Relaxed structures from a DFT study of an adlayer of SiH on Ir(111)

They can include metastable forms and reference structures, such as a clean host or a free molecule. Learned potentials proposed many of the starting structures, and made any amorphous part.

A slab (HIr96Si), relaxed in rev-vdW-DF2 with the first 64 atoms held:
98
Lattice="10.9144 0 0 -5.4572 9.4522 0 0 0 27.5" pbc="T T F"
Ir 1.364 0.788 6
Ir 4.093 0.788 6
Ir 6.822 0.788 6
Ir 9.55 0.788 6
Ir 0 3.151 6
Ir 2.729 3.151 6
Ir 5.457 3.151 6
Ir 8.186 3.151 6
Ir -1.364 5.514 6
Ir 1.364 5.514 6
Ir 4.093 5.514 6
Ir 6.822 5.514 6
Ir -2.729 7.877 6
Ir 0 7.877 6
Ir 2.729 7.877 6
Ir 5.457 7.877 6
Ir 0 0 8.228
Ir 2.729 0 8.228
Ir 5.457 0 8.228
Ir 8.186 0 8.228
Ir -1.364 2.363 8.228
Ir 1.364 2.363 8.228
Ir 4.093 2.363 8.228
Ir 6.822 2.363 8.228
Ir -2.729 4.726 8.228
Ir 0 4.726 8.228
Ir 2.729 4.726 8.228
Ir 5.457 4.726 8.228
Ir -4.093 7.089 8.228
Ir -1.364 7.089 8.228
Ir 1.364 7.089 8.228
Ir 4.093 7.089 8.228
Ir 0 1.575 10.456
Ir 2.729 1.575 10.456
Ir 5.457 1.575 10.456
Ir 8.186 1.575 10.456
Ir -1.364 3.938 10.456
Ir 1.364 3.938 10.456
Ir 4.093 3.938 10.456
Ir 6.822 3.938 10.456
Ir -2.729 6.301 10.456
Ir 0 6.301 10.456
Ir 2.729 6.301 10.456
Ir 5.457 6.301 10.456
Ir -4.093 8.665 10.456
Ir -1.364 8.665 10.456
Ir 1.364 8.665 10.456
Ir 4.093 8.665 10.456
Ir 1.364 0.788 12.684
Ir 4.093 0.788 12.684
Ir 6.822 0.788 12.684
Ir 9.55 0.788 12.684
Ir 0 3.151 12.684
Ir 2.729 3.151 12.684
Ir 5.457 3.151 12.684
Ir 8.186 3.151 12.684
Ir -1.364 5.514 12.684
Ir 1.364 5.514 12.684
Ir 4.093 5.514 12.684
Ir 6.822 5.514 12.684
Ir -2.729 7.877 12.684
Ir 0 7.877 12.684
Ir 2.729 7.877 12.684
Ir 5.457 7.877 12.684
Ir -1.354 2.368 14.904
Ir 1.37 2.359 14.881
Ir 4.093 2.366 14.903
Ir 6.826 2.361 14.894
Ir -2.716 4.725 14.903
Ir 0.017 4.731 14.922
Ir 2.723 4.729 14.92
Ir 5.454 4.725 14.904
Ir -4.09 7.086 14.905
Ir -1.367 7.091 14.883
Ir 1.369 7.072 14.922
Ir 4.099 7.086 14.882
Ir 0.007 9.442 14.903
Ir 2.73 9.44 14.904
Ir -5.454 9.45 14.905
Ir -2.725 9.451 14.905
Ir 0.015 1.568 17.079
Ir 2.739 1.564 17.079
Ir 5.47 1.568 17.08
Ir 8.2 1.567 17.082
Ir -1.383 3.917 17.092
Ir 4.135 3.914 17.096
Ir 6.835 3.931 17.08
Ir -2.72 6.297 17.078
Ir 5.472 6.298 17.079
Ir -4.085 8.66 17.084
Ir -1.356 8.66 17.078
Ir 1.374 8.692 17.092
Ir 4.107 8.656 17.079
Ir 1.38 3.879 17.164
Ir -0.039 6.324 17.17
Ir 2.788 6.317 17.164
Si 1.374 5.509 18.853
H 1.374 5.507 20.346

A slab (H4Ir96Si4), relaxed in rev-vdW-DF2 with the first 64 atoms held:
104
Lattice="10.9144 0 0 -5.4572 9.4522 0 0 0 27.5" pbc="T T F"
Ir 1.364 0.788 6
Ir 4.093 0.788 6
Ir 6.822 0.788 6
Ir 9.55 0.788 6
Ir 0 3.151 6
Ir 2.729 3.151 6
Ir 5.457 3.151 6
Ir 8.186 3.151 6
Ir -1.364 5.514 6
Ir 1.364 5.514 6
Ir 4.093 5.514 6
Ir 6.822 5.514 6
Ir -2.729 7.877 6
Ir 0 7.877 6
Ir 2.729 7.877 6
Ir 5.457 7.877 6
Ir 0 0 8.228
Ir 2.729 0 8.228
Ir 5.457 0 8.228
Ir 8.186 0 8.228
Ir -1.364 2.363 8.228
Ir 1.364 2.363 8.228
Ir 4.093 2.363 8.228
Ir 6.822 2.363 8.228
Ir -2.729 4.726 8.228
Ir 0 4.726 8.228
Ir 2.729 4.726 8.228
Ir 5.457 4.726 8.228
Ir -4.093 7.089 8.228
Ir -1.364 7.089 8.228
Ir 1.364 7.089 8.228
Ir 4.093 7.089 8.228
Ir 0 1.575 10.456
Ir 2.729 1.575 10.456
Ir 5.457 1.575 10.456
Ir 8.186 1.575 10.456
Ir -1.364 3.938 10.456
Ir 1.364 3.938 10.456
Ir 4.093 3.938 10.456
Ir 6.822 3.938 10.456
Ir -2.729 6.301 10.456
Ir 0 6.301 10.456
Ir 2.729 6.301 10.456
Ir 5.457 6.301 10.456
Ir -4.093 8.665 10.456
Ir -1.364 8.665 10.456
Ir 1.364 8.665 10.456
Ir 4.093 8.665 10.456
Ir 1.364 0.788 12.684
Ir 4.093 0.788 12.684
Ir 6.822 0.788 12.684
Ir 9.55 0.788 12.684
Ir 0 3.151 12.684
Ir 2.729 3.151 12.684
Ir 5.457 3.151 12.684
Ir 8.186 3.151 12.684
Ir -1.364 5.514 12.684
Ir 1.364 5.514 12.684
Ir 4.093 5.514 12.684
Ir 6.822 5.514 12.684
Ir -2.729 7.877 12.684
Ir 0 7.877 12.684
Ir 2.729 7.877 12.684
Ir 5.457 7.877 12.684
Ir 0.004 0.008 14.895
Ir 5.462 0.008 14.894
Ir -1.346 2.353 14.902
Ir 1.36 2.355 14.895
Ir 4.111 2.353 14.902
Ir 6.817 2.356 14.894
Ir -2.725 4.734 14.895
Ir 0.003 4.724 14.936
Ir 2.733 4.734 14.895
Ir 5.461 4.724 14.936
Ir -4.075 7.079 14.902
Ir -1.369 7.082 14.895
Ir 1.382 7.078 14.902
Ir 4.088 7.082 14.895
Ir -2.725 9.45 14.936
Ir 2.732 9.45 14.936
Ir 0.01 1.57 17.064
Ir 5.467 1.569 17.064
Ir -2.719 6.295 17.064
Ir 2.739 6.295 17.064
Ir 2.739 1.627 17.155
Ir 8.196 1.628 17.155
Ir -1.405 3.904 17.155
Ir 1.429 3.901 17.159
Ir 4.053 3.904 17.155
Ir 6.886 3.901 17.159
Ir 0.01 6.353 17.155
Ir 5.467 6.354 17.156
Ir -4.133 8.63 17.156
Ir -1.299 8.627 17.16
Ir 1.324 8.63 17.155
Ir 4.157 8.627 17.159
Si 0.014 4.718 18.825
Si 5.47 4.719 18.825
Si -2.715 9.444 18.826
Si 2.741 9.446 18.825
H 0.009 4.72 20.322
H 5.468 4.72 20.322
H -2.717 9.447 20.323
H 2.739 9.446 20.322

A slab (H4Ir96Si4), relaxed in rev-vdW-DF2 with the first 64 atoms held:
104
Lattice="10.9144 0 0 -5.4572 9.4522 0 0 0 27.5" pbc="T T F"
Ir 1.364 0.788 6
Ir 4.093 0.788 6
Ir 6.822 0.788 6
Ir 9.55 0.788 6
Ir 0 3.151 6
Ir 2.729 3.151 6
Ir 5.457 3.151 6
Ir 8.186 3.151 6
Ir -1.364 5.514 6
Ir 1.364 5.514 6
Ir 4.093 5.514 6
Ir 6.822 5.514 6
Ir -2.729 7.877 6
Ir 0 7.877 6
Ir 2.729 7.877 6
Ir 5.457 7.877 6
Ir 0 0 8.228
Ir 2.729 0 8.228
Ir 5.457 0 8.228
Ir 8.186 0 8.228
Ir -1.364 2.363 8.228
Ir 1.364 2.363 8.228
Ir 4.093 2.363 8.228
Ir 6.822 2.363 8.228
Ir -2.729 4.726 8.228
Ir 0 4.726 8.228
Ir 2.729 4.726 8.228
Ir 5.457 4.726 8.228
Ir -4.093 7.089 8.228
Ir -1.364 7.089 8.228
Ir 1.364 7.089 8.228
Ir 4.093 7.089 8.228
Ir 0 1.575 10.456
Ir 2.729 1.575 10.456
Ir 5.457 1.575 10.456
Ir 8.186 1.575 10.456
Ir -1.364 3.938 10.456
Ir 1.364 3.938 10.456
Ir 4.093 3.938 10.456
Ir 6.822 3.938 10.456
Ir -2.729 6.301 10.456
Ir 0 6.301 10.456
Ir 2.729 6.301 10.456
Ir 5.457 6.301 10.456
Ir -4.093 8.665 10.456
Ir -1.364 8.665 10.456
Ir 1.364 8.665 10.456
Ir 4.093 8.665 10.456
Ir 1.364 0.788 12.684
Ir 4.093 0.788 12.684
Ir 6.822 0.788 12.684
Ir 9.55 0.788 12.684
Ir 0 3.151 12.684
Ir 2.729 3.151 12.684
Ir 5.457 3.151 12.684
Ir 8.186 3.151 12.684
Ir -1.364 5.514 12.684
Ir 1.364 5.514 12.684
Ir 4.093 5.514 12.684
Ir 6.822 5.514 12.684
Ir -2.729 7.877 12.684
Ir 0 7.877 12.684
Ir 2.729 7.877 12.684
Ir 5.457 7.877 12.684
Ir 1.367 2.35 14.897
Ir 4.117 2.349 14.902
Ir 9.557 2.346 14.902
Ir 6.811 2.352 14.897
Ir -2.729 4.735 14.889
Ir 0.004 4.717 14.89
Ir 2.739 4.738 14.888
Ir 5.46 4.729 14.92
Ir -4.071 7.079 14.897
Ir -1.355 7.1 14.918
Ir 1.37 7.099 14.924
Ir 4.086 7.085 14.892
Ir 0.003 9.443 14.937
Ir 2.736 9.449 14.915
Ir -5.452 9.451 14.897
Ir -2.732 9.45 14.914
Ir 0.007 1.601 17.075
Ir 2.725 1.646 17.145
Ir 5.464 1.606 17.072
Ir 8.203 1.639 17.148
Ir -1.345 3.941 17.07
Ir 1.368 3.939 17.07
Ir -2.721 6.269 17.069
Ir 2.748 6.27 17.076
Ir -4.132 8.633 17.142
Ir 4.158 8.629 17.145
Ir 4.034 3.909 17.153
Ir 6.907 3.905 17.16
Ir 0.017 6.233 17.159
Ir 5.47 6.354 17.152
Ir -1.359 8.659 17.266
Ir 1.376 8.657 17.25
Si 5.471 4.711 18.813
Si 2.608 0.082 18.86
Si 8.325 0.07 18.856
Si 0.012 7.742 18.919
H 5.466 4.705 20.31
H 2.583 0.092 20.357
H 8.342 0.074 20.353
H 0.019 7.739 20.416

A slab (H4Ir96Si4), relaxed in rev-vdW-DF2 with the first 64 atoms held:
104
Lattice="10.9144 0 0 -5.4572 9.4522 0 0 0 27.5" pbc="T T F"
Ir 1.364 0.788 6
Ir 4.093 0.788 6
Ir 6.822 0.788 6
Ir 9.55 0.788 6
Ir 0 3.151 6
Ir 2.729 3.151 6
Ir 5.457 3.151 6
Ir 8.186 3.151 6
Ir -1.364 5.514 6
Ir 1.364 5.514 6
Ir 4.093 5.514 6
Ir 6.822 5.514 6
Ir -2.729 7.877 6
Ir 0 7.877 6
Ir 2.729 7.877 6
Ir 5.457 7.877 6
Ir 0 0 8.228
Ir 2.729 0 8.228
Ir 5.457 0 8.228
Ir 8.186 0 8.228
Ir -1.364 2.363 8.228
Ir 1.364 2.363 8.228
Ir 4.093 2.363 8.228
Ir 6.822 2.363 8.228
Ir -2.729 4.726 8.228
Ir 0 4.726 8.228
Ir 2.729 4.726 8.228
Ir 5.457 4.726 8.228
Ir -4.093 7.089 8.228
Ir -1.364 7.089 8.228
Ir 1.364 7.089 8.228
Ir 4.093 7.089 8.228
Ir 0 1.575 10.456
Ir 2.729 1.575 10.456
Ir 5.457 1.575 10.456
Ir 8.186 1.575 10.456
Ir -1.364 3.938 10.456
Ir 1.364 3.938 10.456
Ir 4.093 3.938 10.456
Ir 6.822 3.938 10.456
Ir -2.729 6.301 10.456
Ir 0 6.301 10.456
Ir 2.729 6.301 10.456
Ir 5.457 6.301 10.456
Ir -4.093 8.665 10.456
Ir -1.364 8.665 10.456
Ir 1.364 8.665 10.456
Ir 4.093 8.665 10.456
Ir 1.364 0.788 12.684
Ir 4.093 0.788 12.684
Ir 6.822 0.788 12.684
Ir 9.55 0.788 12.684
Ir 0 3.151 12.684
Ir 2.729 3.151 12.684
Ir 5.457 3.151 12.684
Ir 8.186 3.151 12.684
Ir -1.364 5.514 12.684
Ir 1.364 5.514 12.684
Ir 4.093 5.514 12.684
Ir 6.822 5.514 12.684
Ir -2.729 7.877 12.684
Ir 0 7.877 12.684
Ir 2.729 7.877 12.684
Ir 5.457 7.877 12.684
Ir 5.459 0.004 14.895
Ir -1.347 2.353 14.911
Ir 1.366 2.367 14.895
Ir 4.1 2.359 14.921
Ir 6.819 2.359 14.895
Ir -2.727 4.73 14.895
Ir 0.007 4.722 14.921
Ir 2.726 4.723 14.895
Ir 5.475 4.716 14.911
Ir -4.086 7.085 14.921
Ir -1.367 7.085 14.895
Ir 1.382 7.079 14.911
Ir 4.095 7.093 14.895
Ir -2.711 9.442 14.911
Ir 2.735 9.448 14.921
Ir 5.454 9.448 14.895
Ir 0.026 1.56 17.07
Ir 6.848 3.923 17.07
Ir 2.755 6.286 17.069
Ir -1.338 8.649 17.07
Ir 2.68 1.539 17.155
Ir 5.51 1.545 17.159
Ir 8.193 1.636 17.154
Ir -1.413 3.902 17.155
Ir 1.417 3.908 17.159
Ir 4.1 3.998 17.155
Ir -2.676 6.271 17.159
Ir 5.408 6.265 17.154
Ir 0.007 6.361 17.155
Ir 1.315 8.628 17.154
Ir 4.146 8.634 17.159
Ir -4.086 8.725 17.154
Si 8.183 0.001 18.824
Si 4.091 2.364 18.824
Si -0.002 4.727 18.824
Si 6.82 7.09 18.824
H 8.182 0.002 20.322
H 4.09 2.365 20.322
H -0.003 4.728 20.322
H 6.82 7.09 20.322

A slab (H4Ir96Si4), relaxed in rev-vdW-DF2 with the first 64 atoms held:
104
Lattice="10.9144 0 0 -5.4572 9.4522 0 0 0 27.5" pbc="T T F"
Ir 1.364 0.788 6
Ir 4.093 0.788 6
Ir 6.822 0.788 6
Ir 9.55 0.788 6
Ir 0 3.151 6
Ir 2.729 3.151 6
Ir 5.457 3.151 6
Ir 8.186 3.151 6
Ir -1.364 5.514 6
Ir 1.364 5.514 6
Ir 4.093 5.514 6
Ir 6.822 5.514 6
Ir -2.729 7.877 6
Ir 0 7.877 6
Ir 2.729 7.877 6
Ir 5.457 7.877 6
Ir 0 0 8.228
Ir 2.729 0 8.228
Ir 5.457 0 8.228
Ir 8.186 0 8.228
Ir -1.364 2.363 8.228
Ir 1.364 2.363 8.228
Ir 4.093 2.363 8.228
Ir 6.822 2.363 8.228
Ir -2.729 4.726 8.228
Ir 0 4.726 8.228
Ir 2.729 4.726 8.228
Ir 5.457 4.726 8.228
Ir -4.093 7.089 8.228
Ir -1.364 7.089 8.228
Ir 1.364 7.089 8.228
Ir 4.093 7.089 8.228
Ir 0 1.575 10.456
Ir 2.729 1.575 10.456
Ir 5.457 1.575 10.456
Ir 8.186 1.575 10.456
Ir -1.364 3.938 10.456
Ir 1.364 3.938 10.456
Ir 4.093 3.938 10.456
Ir 6.822 3.938 10.456
Ir -2.729 6.301 10.456
Ir 0 6.301 10.456
Ir 2.729 6.301 10.456
Ir 5.457 6.301 10.456
Ir -4.093 8.665 10.456
Ir -1.364 8.665 10.456
Ir 1.364 8.665 10.456
Ir 4.093 8.665 10.456
Ir 1.364 0.788 12.684
Ir 4.093 0.788 12.684
Ir 6.822 0.788 12.684
Ir 9.55 0.788 12.684
Ir 0 3.151 12.684
Ir 2.729 3.151 12.684
Ir 5.457 3.151 12.684
Ir 8.186 3.151 12.684
Ir -1.364 5.514 12.684
Ir 1.364 5.514 12.684
Ir 4.093 5.514 12.684
Ir 6.822 5.514 12.684
Ir -2.729 7.877 12.684
Ir 0 7.877 12.684
Ir 2.729 7.877 12.684
Ir 5.457 7.877 12.684
Ir 1.373 2.367 14.897
Ir 4.099 2.364 14.887
Ir 6.833 2.357 14.901
Ir 9.552 2.356 14.896
Ir -2.714 4.723 14.919
Ir -0.004 4.739 14.9
Ir 2.731 4.732 14.916
Ir 5.461 4.738 14.893
Ir -4.071 7.07 14.916
Ir -1.35 7.073 14.918
Ir 1.373 7.083 14.91
Ir 4.097 7.078 14.904
Ir -2.729 9.443 14.894
Ir 0.013 9.446 14.909
Ir 2.726 9.45 14.92
Ir -5.457 9.451 14.907
Ir 0.041 1.57 17.075
Ir 2.74 1.556 17.069
Ir 5.439 1.587 17.071
Ir -1.286 3.871 17.146
Ir 6.77 3.898 17.133
Ir 0.067 6.269 17.139
Ir 2.752 6.339 17.15
Ir 5.473 6.311 17.074
Ir -4.095 8.675 17.079
Ir -1.367 8.744 17.132
Ir 8.196 1.61 17.155
Ir 1.332 3.89 17.156
Ir 4.155 3.892 17.151
Ir 1.332 8.649 17.153
Ir 4.182 8.622 17.155
Ir -2.759 6.321 17.274
Si 8.175 4.536 18.846
Si 2.747 4.706 18.825
Si -1.217 7.211 18.847
Si 2.767 9.423 18.825
H 8.199 4.481 20.342
H 2.742 4.718 20.323
H -1.147 7.22 20.344
H 2.766 9.421 20.323

A slab (H6Ir96Si6), relaxed in rev-vdW-DF2 with the first 64 atoms held:
108
Lattice="10.9144 0 0 -5.4572 9.4522 0 0 0 27.5" pbc="T T F"
Ir 1.364 0.788 6
Ir 4.093 0.788 6
Ir 6.822 0.788 6
Ir 9.55 0.788 6
Ir 0 3.151 6
Ir 2.729 3.151 6
Ir 5.457 3.151 6
Ir 8.186 3.151 6
Ir -1.364 5.514 6
Ir 1.364 5.514 6
Ir 4.093 5.514 6
Ir 6.822 5.514 6
Ir -2.729 7.877 6
Ir 0 7.877 6
Ir 2.729 7.877 6
Ir 5.457 7.877 6
Ir 0 0 8.228
Ir 2.729 0 8.228
Ir 5.457 0 8.228
Ir 8.186 0 8.228
Ir -1.364 2.363 8.228
Ir 1.364 2.363 8.228
Ir 4.093 2.363 8.228
Ir 6.822 2.363 8.228
Ir -2.729 4.726 8.228
Ir 0 4.726 8.228
Ir 2.729 4.726 8.228
Ir 5.457 4.726 8.228
Ir -4.093 7.089 8.228
Ir -1.364 7.089 8.228
Ir 1.364 7.089 8.228
Ir 4.093 7.089 8.228
Ir 0 1.575 10.456
Ir 2.729 1.575 10.456
Ir 5.457 1.575 10.456
Ir 8.186 1.575 10.456
Ir -1.364 3.938 10.456
Ir 1.364 3.938 10.456
Ir 4.093 3.938 10.456
Ir 6.822 3.938 10.456
Ir -2.729 6.301 10.456
Ir 0 6.301 10.456
Ir 2.729 6.301 10.456
Ir 5.457 6.301 10.456
Ir -4.093 8.665 10.456
Ir -1.364 8.665 10.456
Ir 1.364 8.665 10.456
Ir 4.093 8.665 10.456
Ir 1.364 0.788 12.684
Ir 4.093 0.788 12.684
Ir 6.822 0.788 12.684
Ir 9.55 0.788 12.684
Ir 0 3.151 12.684
Ir 2.729 3.151 12.684
Ir 5.457 3.151 12.684
Ir 8.186 3.151 12.684
Ir -1.364 5.514 12.684
Ir 1.364 5.514 12.684
Ir 4.093 5.514 12.684
Ir 6.822 5.514 12.684
Ir -2.729 7.877 12.684
Ir 0 7.877 12.684
Ir 2.729 7.877 12.684
Ir 5.457 7.877 12.684
Ir 2.735 0.001 14.899
Ir 8.205 -0.001 14.898
Ir 1.351 2.362 14.914
Ir 4.101 2.358 14.917
Ir 6.818 2.37 14.893
Ir 9.548 2.358 14.913
Ir -2.717 4.72 14.898
Ir 0.019 4.735 14.918
Ir 2.74 4.71 14.914
Ir 5.47 4.718 14.912
Ir -4.087 7.087 14.909
Ir -1.36 7.094 14.908
Ir 1.371 7.089 14.915
Ir 4.094 7.084 14.897
Ir 0.002 9.436 14.895
Ir 5.46 9.445 14.91
Ir 5.52 1.524 17.14
Ir 8.135 1.548 17.145
Ir 2.697 1.556 17.119
Ir 1.376 3.93 17.068
Ir 6.886 3.909 17.141
Ir -1.345 3.978 17.12
Ir -2.753 6.273 17.126
Ir 2.783 6.265 17.128
Ir 5.463 6.334 17.121
Ir -4.035 8.635 17.129
Ir 4.065 8.63 17.137
Ir -1.36 8.708 17.144
Ir 1.386 8.72 17.137
Ir 0.039 1.593 17.279
Ir 4.067 3.941 17.286
Ir 0.03 6.254 17.279
Si 4.08 2.162 18.859
Si 9.421 2.472 18.86
Si 5.601 4.826 18.86
Si -1.497 7.128 18.86
Si 1.555 7.156 18.86
Si 5.503 9.283 18.86
H 4.094 2.095 20.357
H 9.361 2.497 20.358
H 5.667 4.855 20.358
H -1.554 7.168 20.358
H 1.601 7.199 20.358
H 5.493 9.216 20.359

A slab (H6Ir96Si6), relaxed in rev-vdW-DF2 with the first 64 atoms held:
108
Lattice="10.9144 0 0 -5.4572 9.4522 0 0 0 27.5" pbc="T T F"
Ir 1.364 0.788 6
Ir 4.093 0.788 6
Ir 6.822 0.788 6
Ir 9.55 0.788 6
Ir 0 3.151 6
Ir 2.729 3.151 6
Ir 5.457 3.151 6
Ir 8.186 3.151 6
Ir -1.364 5.514 6
Ir 1.364 5.514 6
Ir 4.093 5.514 6
Ir 6.822 5.514 6
Ir -2.729 7.877 6
Ir 0 7.877 6
Ir 2.729 7.877 6
Ir 5.457 7.877 6
Ir 0 0 8.228
Ir 2.729 0 8.228
Ir 5.457 0 8.228
Ir 8.186 0 8.228
Ir -1.364 2.363 8.228
Ir 1.364 2.363 8.228
Ir 4.093 2.363 8.228
Ir 6.822 2.363 8.228
Ir -2.729 4.726 8.228
Ir 0 4.726 8.228
Ir 2.729 4.726 8.228
Ir 5.457 4.726 8.228
Ir -4.093 7.089 8.228
Ir -1.364 7.089 8.228
Ir 1.364 7.089 8.228
Ir 4.093 7.089 8.228
Ir 0 1.575 10.456
Ir 2.729 1.575 10.456
Ir 5.457 1.575 10.456
Ir 8.186 1.575 10.456
Ir -1.364 3.938 10.456
Ir 1.364 3.938 10.456
Ir 4.093 3.938 10.456
Ir 6.822 3.938 10.456
Ir -2.729 6.301 10.456
Ir 0 6.301 10.456
Ir 2.729 6.301 10.456
Ir 5.457 6.301 10.456
Ir -4.093 8.665 10.456
Ir -1.364 8.665 10.456
Ir 1.364 8.665 10.456
Ir 4.093 8.665 10.456
Ir 1.364 0.788 12.684
Ir 4.093 0.788 12.684
Ir 6.822 0.788 12.684
Ir 9.55 0.788 12.684
Ir 0 3.151 12.684
Ir 2.729 3.151 12.684
Ir 5.457 3.151 12.684
Ir 8.186 3.151 12.684
Ir -1.364 5.514 12.684
Ir 1.364 5.514 12.684
Ir 4.093 5.514 12.684
Ir 6.822 5.514 12.684
Ir -2.729 7.877 12.684
Ir 0 7.877 12.684
Ir 2.729 7.877 12.684
Ir 5.457 7.877 12.684
Ir 5.456 0.006 14.911
Ir 10.912 0.001 14.882
Ir -1.361 2.373 14.918
Ir 1.375 2.373 14.911
Ir 4.098 2.361 14.923
Ir 6.828 2.362 14.922
Ir 0 4.734 14.893
Ir 2.733 4.718 14.927
Ir 5.468 4.725 14.898
Ir 8.181 4.721 14.934
Ir -4.076 7.076 14.908
Ir -1.357 7.085 14.9
Ir 1.369 7.079 14.896
Ir 4.113 7.07 14.911
Ir -2.714 9.442 14.881
Ir 2.729 9.447 14.875
Ir 0.011 1.528 17.076
Ir 2.719 1.532 17.133
Ir 8.236 1.515 17.145
Ir 5.472 1.567 17.148
Ir -2.673 6.308 17.132
Ir 0.018 6.338 17.12
Ir 2.744 6.35 17.077
Ir -1.394 8.645 17.138
Ir 1.448 8.624 17.136
Ir -4.097 8.741 17.109
Ir 4.087 8.676 17.065
Ir -1.359 3.923 17.241
Ir 4.081 3.93 17.209
Ir 6.843 3.912 17.233
Ir 1.378 3.935 17.259
Ir 5.426 6.355 17.262
Si -3.928 7.253 18.847
Si 0.039 9.388 18.823
Si 2.735 3.006 18.907
Si 8.198 3.002 18.911
Si 5.431 4.711 18.916
Si -0.003 4.869 18.897
H -3.892 7.286 20.347
H 0.039 9.358 20.326
H 2.775 3.014 20.405
H 8.177 3.018 20.409
H 5.434 4.655 20.413
H -0.014 4.883 20.396

A slab (H6Ir96Si6), relaxed in rev-vdW-DF2 with the first 64 atoms held:
108
Lattice="10.9144 0 0 -5.4572 9.4522 0 0 0 27.5" pbc="T T F"
Ir 1.364 0.788 6
Ir 4.093 0.788 6
Ir 6.822 0.788 6
Ir 9.55 0.788 6
Ir 0 3.151 6
Ir 2.729 3.151 6
Ir 5.457 3.151 6
Ir 8.186 3.151 6
Ir -1.364 5.514 6
Ir 1.364 5.514 6
Ir 4.093 5.514 6
Ir 6.822 5.514 6
Ir -2.729 7.877 6
Ir 0 7.877 6
Ir 2.729 7.877 6
Ir 5.457 7.877 6
Ir 0 0 8.228
Ir 2.729 0 8.228
Ir 5.457 0 8.228
Ir 8.186 0 8.228
Ir -1.364 2.363 8.228
Ir 1.364 2.363 8.228
Ir 4.093 2.363 8.228
Ir 6.822 2.363 8.228
Ir -2.729 4.726 8.228
Ir 0 4.726 8.228
Ir 2.729 4.726 8.228
Ir 5.457 4.726 8.228
Ir -4.093 7.089 8.228
Ir -1.364 7.089 8.228
Ir 1.364 7.089 8.228
Ir 4.093 7.089 8.228
Ir 0 1.575 10.456
Ir 2.729 1.575 10.456
Ir 5.457 1.575 10.456
Ir 8.186 1.575 10.456
Ir -1.364 3.938 10.456
Ir 1.364 3.938 10.456
Ir 4.093 3.938 10.456
Ir 6.822 3.938 10.456
Ir -2.729 6.301 10.456
Ir 0 6.301 10.456
Ir 2.729 6.301 10.456
Ir 5.457 6.301 10.456
Ir -4.093 8.665 10.456
Ir -1.364 8.665 10.456
Ir 1.364 8.665 10.456
Ir 4.093 8.665 10.456
Ir 1.364 0.788 12.684
Ir 4.093 0.788 12.684
Ir 6.822 0.788 12.684
Ir 9.55 0.788 12.684
Ir 0 3.151 12.684
Ir 2.729 3.151 12.684
Ir 5.457 3.151 12.684
Ir 8.186 3.151 12.684
Ir -1.364 5.514 12.684
Ir 1.364 5.514 12.684
Ir 4.093 5.514 12.684
Ir 6.822 5.514 12.684
Ir -2.729 7.877 12.684
Ir 0 7.877 12.684
Ir 2.729 7.877 12.684
Ir 5.457 7.877 12.684
Ir 5.461 0.005 14.914
Ir 8.193 0.001 14.914
Ir 6.837 2.346 14.895
Ir -1.354 2.363 14.925
Ir 1.369 2.368 14.916
Ir 4.088 2.36 14.891
Ir 0.003 4.725 14.925
Ir 2.738 4.732 14.904
Ir 5.473 4.732 14.895
Ir 8.175 4.723 14.907
Ir -1.364 7.066 14.915
Ir 1.358 7.099 14.916
Ir 4.096 7.083 14.902
Ir 6.818 7.079 14.904
Ir -2.715 9.447 14.89
Ir 5.452 9.439 14.889
Ir 0.044 1.542 17.139
Ir 2.753 1.553 17.069
Ir 5.45 1.636 17.149
Ir 8.188 1.6 17.137
Ir 4.16 3.904 17.135
Ir 6.788 3.894 17.128
Ir 0.007 6.322 17.071
Ir 2.73 6.333 17.126
Ir 5.421 6.277 17.142
Ir -1.395 8.641 17.124
Ir 4.155 8.635 17.128
Ir -4.075 8.734 17.112
Ir -1.324 3.929 17.238
Ir 1.399 3.937 17.266
Ir -2.685 6.321 17.27
Ir 1.373 8.619 17.278
Si 6.697 7.234 18.849
Si 8.353 0.031 18.863
Si 5.31 0.054 18.859
Si 0.04 3.026 18.919
Si 8.114 4.608 18.89
Si 2.903 4.804 18.862
H 6.643 7.273 20.347
H 5.268 0.087 20.357
H 8.406 0.061 20.362
H -0.004 3.014 20.416
H 8.099 4.555 20.388
H 2.935 4.818 20.361
